Relaxed crystal structures

TlAgCdTe3 (Cm), relaxed in r2SCAN+rVV10:
{"group": "Cm", "cell": {"a": 15.276, "b": 4.625, "c": 6.498, "beta": 115.25}, "sites": [["Tl", "2a", 0, 0, 0], ["Ag", "2a", 0.3358, 0, 0.3593], ["Cd", "2a", 0.6715, 0, 0.6854], ["Te", "2a", 0.1753, 0, 0.9396], ["Te", "2a", 0.4994, 0, 0.2729], ["Te", "2a", 0.8321, 0, 0.5828]]}

AgCdInPo3 (Cm), relaxed in r2SCAN+rVV10:
{"group": "Cm", "cell": {"a": 15.585, "b": 4.716, "c": 6.689, "beta": 115.38}, "sites": [["Ag", "2a", 0, 0, 0], ["Cd", "2a", 0.3325, 0, 0.3464], ["In", "2a", 0.6646, 0, 0.6922], ["Po", "2a", 0.1614, 0, 0.4243], ["Po", "2a", 0.4974, 0, 0.7678], ["Po", "2a", 0.8373, 0, 0.0965]]}

CuZnAlTe3 (Cm), relaxed in r2SCAN+rVV10:
{"group": "Cm", "cell": {"a": 14.125, "b": 4.266, "c": 6.036, "beta": 115.25}, "sites": [["Cu", "2a", 0, 0, 0], ["Zn", "2a", 0.3366, 0, 0.3288], ["Al", "2a", 0.6642, 0, 0.644], ["Te", "2a", 0.1631, 0, 0.909], ["Te", "2a", 0.4994, 0, 0.2302], ["Te", "2a", 0.8373, 0, 0.5851]]}
